Relaxed surfaces of HfZrN2 (R-3m)

Miller indices refer to the conventional cell with roughly a = 3.2 Å, c = 15.8 Å. A slab's termination, or an adsorbate's site, needn't be the most stable one. Unless it was free, the lattice is the bulk crystal's, which may come from another functional.

A (10-14) slab (4 Hf, 8 N and 4 Zr atoms), relaxed in r2SCAN:
16
Lattice="3.2163 0 0 0 6.459 0 0 0 21.9062" pbc="T T F"
N 0 3.335 7.425
N 0 6.447 7.544
Hf 1.608 4.858 7.63
Zr 1.608 1.694 7.659
N 1.608 4.917 9.726
Hf 0 0.032 9.842
N 1.608 1.564 9.848
Zr 0 3.218 9.805
N 0 0.038 12.058
Hf 1.608 1.57 12.064
Zr 1.608 4.843 12.101
N 0 3.144 12.18
Zr 0 6.366 14.247
Hf 0 3.202 14.276
N 1.608 1.614 14.362
N 1.608 4.725 14.482

A (10-14) slab with OH added as an adsorbate (1 H, 8 Hf, 16 N, 1 O and 8 Zr atoms), relaxed in r2SCAN with the first 16 atoms held:
34
Lattice="6.4325 0 0 0 6.459 0 0 0 21.9062" pbc="T T F"
N 0 3.335 6.175
N 3.216 3.335 6.175
N 0 6.447 6.294
N 3.216 6.447 6.294
Zr 1.608 1.694 6.409
Zr 4.824 1.694 6.409
Hf 1.608 4.858 6.38
Hf 4.824 4.858 6.38
N 1.608 4.917 8.476
N 4.824 4.917 8.476
Hf 0 0.032 8.592
Hf 3.216 0.032 8.592
N 1.608 1.564 8.598
N 4.824 1.564 8.598
Zr 0 3.218 8.555
Zr 3.216 3.218 8.555
N 0.002 0.041 10.814
N 3.215 0.026 10.85
Hf 1.58 1.596 10.817
Hf 4.853 1.596 10.817
Zr 1.575 4.827 10.817
Zr 4.859 4.83 10.827
N 0 3.15 10.944
N 3.217 3.156 10.921
Hf 3.215 3.207 13.009
Zr 3.221 6.398 12.989
Zr 6.431 6.376 12.995
N 1.631 1.61 13.077
N 4.801 1.611 13.078
N 1.623 4.751 13.144
N 4.814 4.744 13.17
Hf 0.001 3.19 13.338
O 0.056 3.076 15.312
H 5.92 3.283 16.049

A (10-14) slab with OH added as an adsorbate (1 H, 8 Hf, 16 N, 1 O and 8 Zr atoms), relaxed in r2SCAN with the first 16 atoms held:
34
Lattice="6.4325 0 0 0 6.459 0 0 0 21.9062" pbc="T T F"
N 0 3.335 6.175
N 3.216 3.335 6.175
N 0 6.447 6.294
N 3.216 6.447 6.294
Zr 1.608 1.694 6.409
Zr 4.824 1.694 6.409
Hf 1.608 4.858 6.38
Hf 4.824 4.858 6.38
N 1.608 4.917 8.476
N 4.824 4.917 8.476
Hf 0 0.032 8.592
Hf 3.216 0.032 8.592
N 1.608 1.564 8.598
N 4.824 1.564 8.598
Zr 0 3.218 8.555
Zr 3.216 3.218 8.555
N 3.216 0.049 10.812
Hf 1.598 1.556 10.804
Hf 4.835 1.555 10.805
Zr 1.616 4.861 10.805
Zr 4.817 4.86 10.802
N 0 0.022 10.912
N 3.217 3.148 10.942
N 0 3.162 10.92
Hf 0.001 3.22 13.002
Hf 3.216 3.204 13.004
Zr 3.216 6.38 12.989
N 1.612 1.64 13.076
N 4.821 1.639 13.081
N 1.598 4.746 13.145
N 4.834 4.745 13.137
Zr 0 6.418 13.326
O 6.428 0.02 15.309
H 6.288 0.549 16.091
